Relaxed structures from a DFT study of Al(CH3CH(CH2)CH3)3I adsorbed on Al-terminated θ-CuAl2(001)

They can include metastable forms and reference structures, such as a clean host or a free molecule. Learned potentials proposed many of the starting structures, and made any amorphous part.

A slab (Al81C12Cu30H27I), relaxed in rev-vdW-DF2 with the first 60 atoms held:
151
Lattice="13.5152 0 0 0 13.5152 0 0 0 27.5" pbc="T T F"
Al 2.275 0.068 6
Al 5.474 0.428 6
Al 13.447 2.275 6
Al 3.131 2.635 6
Al 7.681 2.771 6
Al 10.88 3.131 6
Al 5.338 4.978 6
Al 8.537 5.338 6
Al 13.087 5.474 6
Al 2.771 5.834 6
Al 10.744 7.681 6
Al 0.428 8.041 6
Al 4.978 8.177 6
Al 8.177 8.537 6
Al 2.635 10.384 6
Al 5.834 10.744 6
Al 10.384 10.88 6
Al 0.068 11.24 6
Al 8.041 13.087 6
Al 11.24 13.447 6
Cu 0 0 7.218
Cu 9.461 1.352 7.218
Cu 5.406 2.703 7.218
Cu 1.352 4.055 7.218
Cu 10.812 5.406 7.218
Cu 6.758 6.758 7.218
Cu 2.703 8.109 7.218
Cu 12.164 9.461 7.218
Cu 8.109 10.812 7.218
Cu 4.055 12.164 7.218
Al 3.987 0.924 8.435
Al 7.186 1.284 8.435
Al 11.736 1.419 8.435
Al 1.419 1.779 8.435
Al 9.393 3.627 8.435
Al 12.591 3.987 8.435
Al 3.627 4.122 8.435
Al 6.826 4.482 8.435
Al 1.284 6.33 8.435
Al 4.482 6.69 8.435
Al 9.033 6.826 8.435
Al 12.232 7.186 8.435
Al 6.69 9.033 8.435
Al 9.889 9.393 8.435
Al 0.924 9.529 8.435
Al 4.122 9.889 8.435
Al 12.096 11.736 8.435
Al 1.779 12.096 8.435
Al 6.33 12.232 8.435
Al 9.529 12.591 8.435
Cu 0 0 9.653
Cu 9.461 1.352 9.653
Cu 5.406 2.703 9.653
Cu 1.352 4.055 9.653
Cu 10.812 5.406 9.653
Cu 6.758 6.758 9.653
Cu 2.703 8.109 9.653
Cu 12.164 9.461 9.653
Cu 8.109 10.812 9.653
Cu 4.055 12.164 9.653
Al 2.293 0.094 10.802
Al 5.49 0.432 10.819
Al 13.442 2.277 10.82
Al 3.138 2.615 10.802
Al 10.907 3.12 10.798
Al 5.322 4.976 10.81
Al 8.522 5.296 10.784
Al 13.101 5.497 10.806
Al 2.793 5.825 10.808
Al 10.729 7.691 10.809
Al 0.426 8.035 10.817
Al 4.984 8.205 10.809
Al 8.195 8.53 10.805
Al 2.621 10.396 10.807
Al 5.833 10.742 10.818
Al 10.393 10.904 10.812
Al 0.086 11.238 10.813
Al 8.012 13.11 10.784
Al 11.233 13.437 10.809
Al 7.674 2.753 10.859
Cu 0.009 0.006 12.125
Cu 9.448 1.363 12.125
Cu 1.357 4.055 12.121
Cu 10.828 5.414 12.113
Cu 6.749 6.769 12.117
Cu 2.706 8.113 12.124
Cu 12.165 9.473 12.131
Cu 8.119 10.81 12.114
Cu 4.075 12.182 12.126
Cu 5.432 2.681 12.153
Al 1.544 1.755 13.035
Al 6.415 12.367 13.016
Al 11.739 1.447 13.095
Al 9.364 3.668 13.054
Al 12.58 3.93 13.071
Al 3.64 4.132 13.098
Al 6.875 4.498 13.075
Al 1.252 6.338 13.082
Al 4.461 6.629 13.075
Al 9.032 6.834 13.079
Al 12.284 7.181 13.077
Al 6.643 9.057 13.079
Al 9.869 9.327 13.072
Al 0.949 9.603 13.076
Al 4.158 9.891 13.087
Al 12.032 11.771 13.078
Al 1.793 12.083 13.083
Al 9.537 12.604 13.086
Al 4.035 0.911 13.198
Al 7.243 1.352 13.321
H 2.391 13.101 15.099
H 4.87 13.338 15.139
H 4.145 1.462 15.491
H 8.701 10.942 15.681
H 6.337 11.646 15.844
C 4.251 0.416 15.851
I 7.572 2.031 15.988
C 2.896 13.268 16.096
H 3.73 11.249 16.163
H 8.616 12.641 16.232
H 6.925 9.282 16.323
H 1.815 1.627 16.378
H 4.531 3.396 16.482
C 8.374 11.601 16.503
C 3.027 11.882 16.729
H 2.052 11.37 16.753
C 6.882 11.423 16.793
C 1.945 0.654 16.881
H 0.954 0.186 16.984
C 6.589 9.958 17.131
H 4.245 4.943 17.304
H 5.513 9.787 17.287
Al 5.579 0.612 17.395
C 4.24 3.85 17.444
H 8.969 11.344 17.396
H 3.204 3.544 17.664
H 3.397 11.952 17.764
H 2.335 0.853 17.892
C 6.409 12.39 17.902
H 7.114 9.667 18.055
H 6.21 3.706 18.268
H 5.626 11.893 18.509
C 5.183 3.432 18.576
H 7.239 12.565 18.612
C 5.153 1.914 18.838
H 4.145 1.648 19.221
H 5.839 1.687 19.677
H 4.93 5.311 19.678
C 4.86 4.225 19.848
H 3.835 4.003 20.19
H 5.548 3.962 20.665

A slab (Al81C12Cu30H27I), relaxed in rev-vdW-DF2 with the first 60 atoms held:
151
Lattice="13.5152 0 0 0 13.5152 0 0 0 27.5" pbc="T T F"
Al 2.275 0.068 6
Al 5.474 0.428 6
Al 13.447 2.275 6
Al 3.131 2.635 6
Al 7.681 2.771 6
Al 10.88 3.131 6
Al 5.338 4.978 6
Al 8.537 5.338 6
Al 13.087 5.474 6
Al 2.771 5.834 6
Al 10.744 7.681 6
Al 0.428 8.041 6
Al 4.978 8.177 6
Al 8.177 8.537 6
Al 2.635 10.384 6
Al 5.834 10.744 6
Al 10.384 10.88 6
Al 0.068 11.24 6
Al 8.041 13.087 6
Al 11.24 13.447 6
Cu 0 0 7.218
Cu 9.461 1.352 7.218
Cu 5.406 2.703 7.218
Cu 1.352 4.055 7.218
Cu 10.812 5.406 7.218
Cu 6.758 6.758 7.218
Cu 2.703 8.109 7.218
Cu 12.164 9.461 7.218
Cu 8.109 10.812 7.218
Cu 4.055 12.164 7.218
Al 3.987 0.924 8.435
Al 7.186 1.284 8.435
Al 11.736 1.419 8.435
Al 1.419 1.779 8.435
Al 9.393 3.627 8.435
Al 12.591 3.987 8.435
Al 3.627 4.122 8.435
Al 6.826 4.482 8.435
Al 1.284 6.33 8.435
Al 4.482 6.69 8.435
Al 9.033 6.826 8.435
Al 12.232 7.186 8.435
Al 6.69 9.033 8.435
Al 9.889 9.393 8.435
Al 0.924 9.529 8.435
Al 4.122 9.889 8.435
Al 12.096 11.736 8.435
Al 1.779 12.096 8.435
Al 6.33 12.232 8.435
Al 9.529 12.591 8.435
Cu 0 0 9.653
Cu 9.461 1.352 9.653
Cu 5.406 2.703 9.653
Cu 1.352 4.055 9.653
Cu 10.812 5.406 9.653
Cu 6.758 6.758 9.653
Cu 2.703 8.109 9.653
Cu 12.164 9.461 9.653
Cu 8.109 10.812 9.653
Cu 4.055 12.164 9.653
Al 2.29 0.095 10.803
Al 5.49 0.433 10.824
Al 13.442 2.277 10.818
Al 3.134 2.615 10.805
Al 10.907 3.12 10.799
Al 5.319 4.976 10.806
Al 8.522 5.296 10.783
Al 13.101 5.499 10.806
Al 2.791 5.826 10.81
Al 10.729 7.691 10.805
Al 0.425 8.038 10.819
Al 4.984 8.206 10.807
Al 8.195 8.53 10.804
Al 2.62 10.399 10.806
Al 5.833 10.742 10.818
Al 10.391 10.907 10.811
Al 0.084 11.24 10.816
Al 8.015 13.11 10.781
Al 11.23 13.437 10.812
Al 7.673 2.753 10.858
Cu 0.004 0.003 12.125
Cu 9.449 1.365 12.126
Cu 1.357 4.057 12.122
Cu 10.828 5.414 12.112
Cu 6.749 6.77 12.115
Cu 2.705 8.114 12.125
Cu 12.165 9.478 12.132
Cu 8.12 10.808 12.114
Cu 4.077 12.185 12.126
Cu 5.427 2.678 12.151
Al 9.361 3.671 13.049
Al 6.425 12.378 13.009
Al 11.739 1.446 13.097
Al 1.516 1.76 13.05
Al 12.58 3.93 13.069
Al 3.641 4.133 13.097
Al 6.87 4.5 13.068
Al 1.243 6.343 13.079
Al 4.462 6.63 13.072
Al 9.034 6.837 13.076
Al 12.276 7.186 13.08
Al 6.639 9.057 13.076
Al 9.872 9.326 13.068
Al 0.951 9.609 13.076
Al 4.157 9.893 13.083
Al 12.015 11.777 13.078
Al 1.796 12.09 13.089
Al 9.514 12.611 13.108
Al 4.002 0.923 13.188
Al 7.246 1.365 13.324
H 4.813 13.429 14.985
H 2.392 13.045 15.176
H 8.42 10.124 15.617
H 4.125 1.463 15.664
C 4.276 0.382 15.848
H 6.4 11.532 15.923
H 8.653 12.604 15.933
I 7.494 2.124 15.976
H 3.856 11.17 16.015
C 2.966 13.166 16.14
H 9.968 10.545 16.404
C 8.871 10.552 16.528
H 1.852 1.462 16.634
C 3.195 11.753 16.678
H 2.244 11.206 16.775
C 8.337 11.965 16.789
C 6.801 11.99 16.854
C 2.055 0.465 17.059
Al 5.827 0.195 17.164
H 1.092 13.469 17.212
H 8.621 9.882 17.367
H 4.574 2.995 17.457
H 6.479 11.299 17.663
H 3.666 11.782 17.676
H 2.526 0.611 18.044
H 10.075 12.514 17.997
C 8.976 12.544 18.053
H 8.677 0.075 18.219
C 4.493 3.127 18.548
H 4.512 4.208 18.756
H 3.507 2.744 18.86
H 6.576 2.81 18.936
H 8.667 11.962 18.938
C 5.607 0.884 19.018
C 5.613 2.398 19.295
H 4.653 0.463 19.402
H 6.394 0.403 19.63
C 5.522 2.693 20.797
H 5.569 3.775 21.002
H 4.571 2.313 21.205
H 6.34 2.206 21.348

A slab (Al81C12Cu30H27I), relaxed in rev-vdW-DF2 with the first 60 atoms held:
151
Lattice="13.5152 0 0 0 13.5152 0 0 0 27.5" pbc="T T F"
Al 2.275 0.068 6
Al 5.474 0.428 6
Al 13.447 2.275 6
Al 3.131 2.635 6
Al 7.681 2.771 6
Al 10.88 3.131 6
Al 5.338 4.978 6
Al 8.537 5.338 6
Al 13.087 5.474 6
Al 2.771 5.834 6
Al 10.744 7.681 6
Al 0.428 8.041 6
Al 4.978 8.177 6
Al 8.177 8.537 6
Al 2.635 10.384 6
Al 5.834 10.744 6
Al 10.384 10.88 6
Al 0.068 11.24 6
Al 8.041 13.087 6
Al 11.24 13.447 6
Cu 0 0 7.218
Cu 9.461 1.352 7.218
Cu 5.406 2.703 7.218
Cu 1.352 4.055 7.218
Cu 10.812 5.406 7.218
Cu 6.758 6.758 7.218
Cu 2.703 8.109 7.218
Cu 12.164 9.461 7.218
Cu 8.109 10.812 7.218
Cu 4.055 12.164 7.218
Al 3.987 0.924 8.435
Al 7.186 1.284 8.435
Al 11.736 1.419 8.435
Al 1.419 1.779 8.435
Al 9.393 3.627 8.435
Al 12.591 3.987 8.435
Al 3.627 4.122 8.435
Al 6.826 4.482 8.435
Al 1.284 6.33 8.435
Al 4.482 6.69 8.435
Al 9.033 6.826 8.435
Al 12.232 7.186 8.435
Al 6.69 9.033 8.435
Al 9.889 9.393 8.435
Al 0.924 9.529 8.435
Al 4.122 9.889 8.435
Al 12.096 11.736 8.435
Al 1.779 12.096 8.435
Al 6.33 12.232 8.435
Al 9.529 12.591 8.435
Cu 0 0 9.653
Cu 9.461 1.352 9.653
Cu 5.406 2.703 9.653
Cu 1.352 4.055 9.653
Cu 10.812 5.406 9.653
Cu 6.758 6.758 9.653
Cu 2.703 8.109 9.653
Cu 12.164 9.461 9.653
Cu 8.109 10.812 9.653
Cu 4.055 12.164 9.653
Al 2.277 0.07 10.818
Al 5.499 0.418 10.805
Al 13.432 2.275 10.808
Al 3.125 2.605 10.805
Al 7.691 2.784 10.81
Al 10.902 3.122 10.803
Al 5.324 4.984 10.813
Al 8.529 5.321 10.812
Al 13.098 5.509 10.79
Al 2.792 5.825 10.801
Al 10.731 7.695 10.806
Al 4.977 8.192 10.813
Al 8.196 8.533 10.813
Al 2.6 10.383 10.785
Al 5.824 10.722 10.807
Al 10.402 10.894 10.802
Al 0.081 11.227 10.813
Al 8.035 13.086 10.818
Al 11.237 13.417 10.806
Al 0.431 8.055 10.856
Cu 9.469 1.338 12.123
Cu 5.409 2.699 12.123
Cu 1.354 4.038 12.115
Cu 10.802 5.399 12.117
Cu 6.758 6.761 12.13
Cu 2.685 8.105 12.125
Cu 8.106 10.803 12.123
Cu 4.06 12.161 12.114
Cu 0.002 13.495 12.127
Cu 12.198 9.466 12.152
Al 1.762 11.936 13.007
Al 9.632 12.54 13.038
Al 3.947 0.928 13.082
Al 7.178 1.232 13.079
Al 11.756 1.454 13.076
Al 1.46 1.755 13.083
Al 9.364 3.62 13.086
Al 12.581 3.95 13.078
Al 3.64 4.163 13.075
Al 6.879 4.466 13.078
Al 1.226 6.311 13.056
Al 4.465 6.652 13.087
Al 9.058 6.903 13.064
Al 12.256 7.151 13.076
Al 6.614 9.055 13.078
Al 9.903 9.387 13.101
Al 4.114 9.884 13.097
Al 6.337 12.264 13.086
Al 12.133 11.722 13.182
Al 0.923 9.442 13.311
H 11.694 0.273 15.09
H 13.485 11.98 15.211
H 11.807 11.275 15.36
C 12.565 11.944 15.832
H 10.924 9.38 15.935
H 0.426 0.817 16.037
I 0.933 8.728 15.978
H 2.106 11.9 16.144
C 11.997 13.341 16.081
H 10.18 7.056 16.166
H 8.512 8.972 16.266
H 9.963 12.643 16.456
C 13.035 0.784 16.665
H 12.629 1.805 16.73
H 3.752 12.237 16.725
H 11.8 7.233 16.891
C 10.716 13.306 16.914
H 10.277 0.796 17.004
C 10.746 7.534 16.985
C 10.592 9.057 16.95
H 8.973 10.531 16.999
C 2.688 12.245 17.016
C 9.113 9.44 17.066
H 2.404 13.29 17.219
Al 13.069 10.738 17.403
H 13.341 0.471 17.675
H 10.362 7.135 17.939
H 10.915 12.931 17.932
H 8.706 9.108 18.035
C 11.465 9.741 18.035
H 2.735 10.331 17.971
C 2.444 11.363 18.245
H 10.855 10.486 18.582
C 0.964 11.34 18.674
H 11.757 8.999 18.8
H 0.685 12.355 19.025
H 4.417 11.778 19.106
C 3.354 11.808 19.395
H 0.869 10.698 19.571
H 3.116 12.841 19.699
H 3.223 11.163 20.276

A slab (Al81C12Cu30H27I), relaxed in rev-vdW-DF2 with the first 60 atoms held:
151
Lattice="13.5152 0 0 0 13.5152 0 0 0 27.5" pbc="T T F"
Al 2.275 0.068 6
Al 5.474 0.428 6
Al 13.447 2.275 6
Al 3.131 2.635 6
Al 7.681 2.771 6
Al 10.88 3.131 6
Al 5.338 4.978 6
Al 8.537 5.338 6
Al 13.087 5.474 6
Al 2.771 5.834 6
Al 10.744 7.681 6
Al 0.428 8.041 6
Al 4.978 8.177 6
Al 8.177 8.537 6
Al 2.635 10.384 6
Al 5.834 10.744 6
Al 10.384 10.88 6
Al 0.068 11.24 6
Al 8.041 13.087 6
Al 11.24 13.447 6
Cu 0 0 7.218
Cu 9.461 1.352 7.218
Cu 5.406 2.703 7.218
Cu 1.352 4.055 7.218
Cu 10.812 5.406 7.218
Cu 6.758 6.758 7.218
Cu 2.703 8.109 7.218
Cu 12.164 9.461 7.218
Cu 8.109 10.812 7.218
Cu 4.055 12.164 7.218
Al 3.987 0.924 8.435
Al 7.186 1.284 8.435
Al 11.736 1.419 8.435
Al 1.419 1.779 8.435
Al 9.393 3.627 8.435
Al 12.591 3.987 8.435
Al 3.627 4.122 8.435
Al 6.826 4.482 8.435
Al 1.284 6.33 8.435
Al 4.482 6.69 8.435
Al 9.033 6.826 8.435
Al 12.232 7.186 8.435
Al 6.69 9.033 8.435
Al 9.889 9.393 8.435
Al 0.924 9.529 8.435
Al 4.122 9.889 8.435
Al 12.096 11.736 8.435
Al 1.779 12.096 8.435
Al 6.33 12.232 8.435
Al 9.529 12.591 8.435
Cu 0 0 9.653
Cu 9.461 1.352 9.653
Cu 5.406 2.703 9.653
Cu 1.352 4.055 9.653
Cu 10.812 5.406 9.653
Cu 6.758 6.758 9.653
Cu 2.703 8.109 9.653
Cu 12.164 9.461 9.653
Cu 8.109 10.812 9.653
Cu 4.055 12.164 9.653
Al 2.284 0.089 10.809
Al 5.495 0.434 10.803
Al 13.418 2.281 10.806
Al 3.133 2.618 10.808
Al 7.676 2.786 10.819
Al 10.882 3.13 10.819
Al 8.513 5.308 10.78
Al 13.095 5.493 10.804
Al 2.815 5.819 10.784
Al 10.719 7.69 10.81
Al 0.419 8.026 10.808
Al 4.99 8.203 10.799
Al 8.187 8.531 10.808
Al 2.613 10.398 10.806
Al 5.832 10.739 10.821
Al 10.386 10.898 10.812
Al 0.074 11.237 10.817
Al 8.016 13.106 10.802
Al 11.227 13.434 10.807
Al 5.358 4.97 10.859
Cu 13.511 0.002 12.124
Cu 9.443 1.374 12.127
Cu 1.34 4.046 12.116
Cu 10.814 5.416 12.114
Cu 6.745 6.742 12.128
Cu 2.696 8.124 12.113
Cu 12.151 9.463 12.13
Cu 8.102 10.823 12.125
Cu 4.056 12.168 12.122
Cu 5.428 2.727 12.151
Al 9.248 3.718 13.013
Al 6.356 12.358 13.039
Al 3.975 0.937 13.095
Al 11.735 1.455 13.085
Al 1.477 1.759 13.073
Al 12.566 3.938 13.075
Al 3.611 4.17 13.072
Al 1.275 6.329 13.078
Al 4.441 6.66 13.055
Al 9.019 6.837 13.079
Al 12.299 7.167 13.068
Al 6.667 9.034 13.097
Al 9.852 9.33 13.077
Al 0.928 9.579 13.078
Al 4.182 9.875 13.07
Al 12.018 11.762 13.075
Al 1.771 12.06 13.079
Al 9.538 12.607 13.086
Al 7.2 1.334 13.204
Al 6.745 4.536 13.336
H 8.312 2.161 15.124
H 8.527 13.197 15.132
H 6.684 1.47 15.575
H 10.529 6.275 15.603
H 10.002 3.85 15.693
C 7.749 1.566 15.88
I 6.03 4.783 16.011
C 8.404 0.208 16.123
H 10.43 1.032 16.115
H 12.347 4.612 16.058
H 8.872 6.031 16.232
C 9.94 5.86 16.439
H 6.527 12.677 16.501
C 10.247 4.376 16.648
C 9.813 0.334 16.706
H 10.322 12.873 16.718
C 11.749 4.181 16.882
H 12.008 3.114 16.965
C 7.519 12.803 16.964
H 7.975 11.807 17.072
H 10.199 6.434 17.345
Al 7.644 2.926 17.404
H 9.78 0.71 17.741
C 9.395 3.792 17.793
H 12.058 4.679 17.816
H 7.366 13.22 17.972
H 9.961 2.975 18.285
H 5.718 1.645 18.471
H 9.276 4.559 18.581
C 6.418 2.4 18.878
H 4.948 3.978 18.898
H 7.089 5.087 19.476
H 7.036 1.85 19.62
C 5.611 3.475 19.629
C 6.518 4.543 20.244
H 4.037 2.101 20.27
C 4.714 2.851 20.704
H 5.936 5.283 20.814
H 7.244 4.082 20.936
H 4.101 3.612 21.213
H 5.327 2.345 21.469
